Relaxed structures from a DFT study of a 5-layer stack of BN in Ab Ca Ac Ca Ac stacking; sites lettered from the bottom, anions in capitals

They can include metastable forms, forms that only their symmetry keeps from distorting, and reference structures, such as a clean host or a free molecule. Many lattices were held, and may come from another functional.

A free-standing sheet (5 B and 5 N atoms), relaxed in r2SCAN+rVV10:
10
Lattice="2.1632 -1.2489 0 2.1632 1.2489 0 0 0 27" pbc="T T F"
N 0 0 6.954
B 1.442 0 6.955
B 0 0 10.229
N 2.884 0 10.229
N 0 0 13.498
B 2.884 0 13.498
B 0 0 16.767
N 2.884 0 16.767
N 0 0 20.053
B 2.884 0 20.051

A free-standing sheet (5 B and 5 N atoms), relaxed in rev-vdW-DF2:
10
Lattice="2.1726 -1.2544 0 2.1726 1.2544 0 0 0 27" pbc="T T F"
N 0 0 6.957
B 1.448 0 6.958
B 0 0 10.226
N 2.897 0 10.226
N 0 0 13.497
B 2.897 0 13.497
B 0 0 16.768
N 2.897 0 16.768
N 0 0 20.052
B 2.897 0 20.051

A free-standing sheet (5 B and 5 N atoms), relaxed in optB86b-vdW:
10
Lattice="2.1739 -1.2551 0 2.1739 1.2551 0 0 0 27" pbc="T T F"
N 0 0 6.983
B 1.449 0 6.983
B 0 0 10.238
N 2.899 0 10.238
N 0 0 13.497
B 2.899 0 13.497
B 0 0 16.756
N 2.899 0 16.756
N 0 0 20.027
B 2.899 0 20.025

A free-standing sheet (5 B and 5 N atoms), relaxed in LDA:
10
Lattice="2.156 -1.2447 0 2.156 1.2447 0 0 0 27" pbc="T T F"
N 0 0 7.024
B 1.437 0 7.025
B 0 0 10.248
N 2.875 0 10.248
N 0 0 13.496
B 2.875 0 13.496
B 0 0 16.742
N 2.875 0 16.742
N 0 0 19.991
B 2.875 0 19.988
